Relaxed surfaces of Mg4Ag3CuSb4 (I-4c2)

Miller indices refer to the conventional cell with roughly a = 9.1 Å, c = 12.5 Å. A slab's termination, or an adsorbate's site, needn't be the most stable one. Unless it was free, the lattice is the bulk crystal's, which may come from another functional.

A (001) slab (12 Ag, 4 Cu, 16 Mg and 16 Sb atoms), relaxed in r2SCAN+rVV10 with the first 18 atoms held:
48
Lattice="8.9038 0 0 0 8.9038 0 0 0 27.3709" pbc="T T F"
Sb 4.564 2.143 12.223
Sb 0.112 2.308 12.223
Sb 8.791 6.595 12.223
Sb 4.34 6.76 12.223
Mg 2.422 0.115 12.257
Mg 6.874 4.337 12.257
Mg 2.03 4.567 12.257
Mg 6.482 8.789 12.257
Cu 0 0 13.685
Cu 4.452 4.452 13.685
Sb 6.595 0.112 15.148
Mg 4.337 2.03 15.114
Mg 8.789 2.422 15.114
Sb 2.143 4.34 15.148
Sb 6.76 4.564 15.148
Mg 0.115 6.482 15.114
Mg 4.567 6.874 15.114
Sb 2.308 8.791 15.148
Cu 0 0 7.976
Sb 2.396 0.245 8.506
Sb 6.646 4.212 8.501
Sb 2.258 4.692 8.501
Sb 6.508 8.659 8.506
Mg 4.62 2.122 8.674
Mg 4.283 6.782 8.674
Mg 0.184 2.695 8.869
Mg 8.719 6.209 8.869
Ag 6.815 2.014 10.434
Ag 2.088 6.89 10.434
Ag 2.401 2.412 10.459
Ag 4.452 4.452 10.501
Ag 6.502 6.492 10.459
Ag 0 0 10.592
Ag 4.452 4.452 16.779
Ag 0 0 16.87
Ag 2.04 2.05 16.912
Ag 6.466 2.364 16.937
Ag 2.438 6.54 16.937
Ag 6.864 6.853 16.912
Mg 1.757 4.267 18.502
Mg 7.147 4.636 18.502
Mg 6.574 0.169 18.697
Mg 2.33 8.735 18.697
Sb 4.207 2.056 18.865
Sb 8.663 2.194 18.87
Sb 0.24 6.71 18.87
Sb 4.697 6.848 18.865
Cu 4.452 4.452 19.395

A (112) slab (18 Ag, 6 Cu, 24 Mg and 24 Sb atoms), relaxed in r2SCAN+rVV10 with the first 24 atoms held:
72
Lattice="9.0388 0 0 0 12.5918 0 0 0 26.1118" pbc="T T F"
Mg 6.228 4.664 11.717
Sb 6.261 7.849 11.8
Mg 6.342 10.798 11.834
Sb 6.372 1.712 11.914
Ag 3.856 6.296 11.878
Cu 8.503 0 12.01
Cu 8.503 6.296 12.01
Ag 4.111 0 12.141
Sb 1.595 8.008 12.105
Sb 1.706 1.553 12.219
Mg 1.625 4.502 12.186
Mg 1.738 10.96 12.302
Sb 8.535 10.88 14.143
Mg 8.614 1.794 14.175
Mg 3.624 7.927 14.245
Ag 6.176 0 14.269
Ag 6.176 3.331 14.269
Sb 3.707 4.743 14.28
Sb 8.646 4.743 14.257
Ag 6.176 6.296 14.269
Mg 8.728 7.927 14.292
Ag 6.176 9.261 14.269
Mg 3.738 1.794 14.362
Sb 3.817 10.88 14.394
Sb 1.902 1.471 7.109
Sb 1.954 7.854 7.109
Sb 6.185 1.629 7.375
Sb 6.238 7.835 7.4
Mg 1.889 11.008 7.414
Ag 8.556 0.134 7.48
Mg 1.853 4.648 7.51
Ag 8.658 6.447 7.605
Cu 4.048 0.175 7.739
Cu 4.041 6.447 7.747
Mg 6.243 10.857 7.721
Mg 6.303 4.613 7.797
Mg 8.09 1.741 9.613
Sb 4.024 4.601 9.6
Mg 4.382 8.176 9.625
Mg 4.468 1.744 9.742
Ag 1.745 2.876 9.719
Ag 1.786 6.571 9.747
Mg 8.154 8.122 9.675
Ag 1.729 9.453 9.712
Sb 4.119 11.025 9.693
Sb 8.378 11 9.721
Ag 1.69 0.08 9.811
Sb 8.52 4.637 9.777
Mg 1.595 10.971 16.221
Sb 1.6 1.663 16.31
Mg 1.697 4.593 16.337
Sb 1.656 8.02 16.443
Ag 8.246 12.501 16.412
Cu 3.827 6.261 16.474
Cu 3.826 12.542 16.47
Ag 8.324 6.169 16.631
Sb 5.964 1.68 16.676
Sb 6.001 7.879 16.791
Mg 5.981 10.814 17.031
Mg 6.027 4.574 17.175
Mg 8.266 8.286 18.515
Ag 1.433 0.065 18.585
Mg 3.787 1.786 18.558
Mg 8.163 1.815 18.56
Mg 3.762 8.096 18.585
Ag 1.444 3.297 18.748
Ag 1.343 6.261 18.662
Ag 1.534 9.804 18.73
Sb 3.788 4.91 18.892
Sb 3.896 11.299 18.943
Sb 8.11 11.194 19.03
Sb 8.107 4.744 19.192

A (111) slab (24 Ag, 8 Cu, 32 Mg and 32 Sb atoms), relaxed in r2SCAN+rVV10 with the first 42 atoms held:
96
Lattice="12.5918 0 0 6.2959 14.4181 0 0 0 25.7279" pbc="T T F"
Sb 4.584 2.448 10.828
Mg 8.09 2.513 10.773
Sb 8.008 9.675 10.79
Sb 14.145 9.606 10.933
Mg 4.502 9.672 10.876
Mg 10.96 9.601 11.022
Ag 6.296 7.457 11.283
Ag 2.965 0.168 11.448
Ag 6.296 0.168 11.448
Ag 9.627 0.168 11.448
Ag 12.592 0.168 11.448
Ag 12.592 7.297 11.613
Mg 4.664 5.153 11.874
Sb 7.849 5.148 11.963
Mg 10.798 5.082 12.02
Sb 14.304 5.079 12.106
Mg 14.386 12.241 12.123
Sb 10.88 12.307 12.068
Sb 17.335 12.237 12.211
Mg 7.927 12.17 12.27
Cu 6.296 3.085 12.864
Cu 12.592 3.085 12.864
Sb 4.743 8.351 13.517
Mg 7.927 8.418 13.458
Sb 8.008 1.091 13.622
Mg 14.386 8.347 13.605
Mg 4.502 1.088 13.708
Sb 10.88 8.282 13.66
Sb 1.553 1.022 13.765
Mg 10.96 1.017 13.854
Ag 12.592 13.292 14.115
Ag 3.331 6.002 14.28
Ag 6.296 6.002 14.28
Ag 9.261 6.002 14.28
Ag 12.592 6.002 14.28
Ag 6.296 13.131 14.445
Mg 10.96 10.988 14.706
Sb 14.145 10.983 14.795
Sb 10.88 3.723 14.9
Sb 8.008 10.914 14.938
Mg 17.094 10.917 14.852
Mg 1.794 3.658 14.955
Sb 1.848 3.725 7.752
Sb 7.717 3.545 7.898
Sb 11.281 10.932 7.858
Sb 4.815 10.988 7.867
Cu 12.619 5.381 7.972
Mg 14.249 11.009 8.117
Mg 8.126 11.095 8.141
Mg 10.465 3.686 8.213
Mg 4.784 3.847 8.239
Ag 12.688 1.71 8.531
Ag 9.64 8.792 8.64
Ag 15.734 8.774 8.638
Ag 6.369 8.819 8.672
Ag 12.657 8.445 8.767
Ag 6.314 1.406 8.876
Sb 7.799 13.773 9.001
Mg 7.788 6.078 9.145
Sb 4.76 6.554 9.065
Mg 17.268 13.6 9.112
Mg 10.819 13.495 9.187
Sb 14.24 13.649 9.159
Sb 10.796 6.387 9.329
Mg 14.551 6.197 9.469
Cu 6.315 11.685 10.148
Cu 12.593 11.653 10.189
Mg 1.706 2.697 10.519
Sb 11.048 2.45 10.723
Sb 4.752 3.721 15.005
Mg 8.002 3.474 15.209
Cu 12.593 8.935 15.539
Cu 6.315 8.904 15.58
Mg 14.551 14.392 16.259
Sb 10.796 14.201 16.399
Mg 10.819 7.094 16.541
Mg 1.492 0.092 16.583
Sb 14.24 6.94 16.569
Mg 4.676 6.989 16.616
Sb 7.799 6.816 16.727
Sb 17.352 14.034 16.663
Ag 12.61 4.765 16.852
Ag 12.657 12.144 16.96
Ag 6.369 11.769 17.056
Ag 9.64 11.796 17.088
Ag 15.734 11.815 17.09
Ag 6.392 4.461 17.197
Mg 11.08 2.324 17.489
Mg 4.169 2.484 17.515
Mg 8.126 9.494 17.587
Mg 14.249 9.579 17.61
Cu 6.323 0.789 17.756
Sb 1.421 2.626 17.83
Sb 4.815 9.601 17.861
Sb 11.281 9.657 17.87
Sb 8.144 2.445 17.976
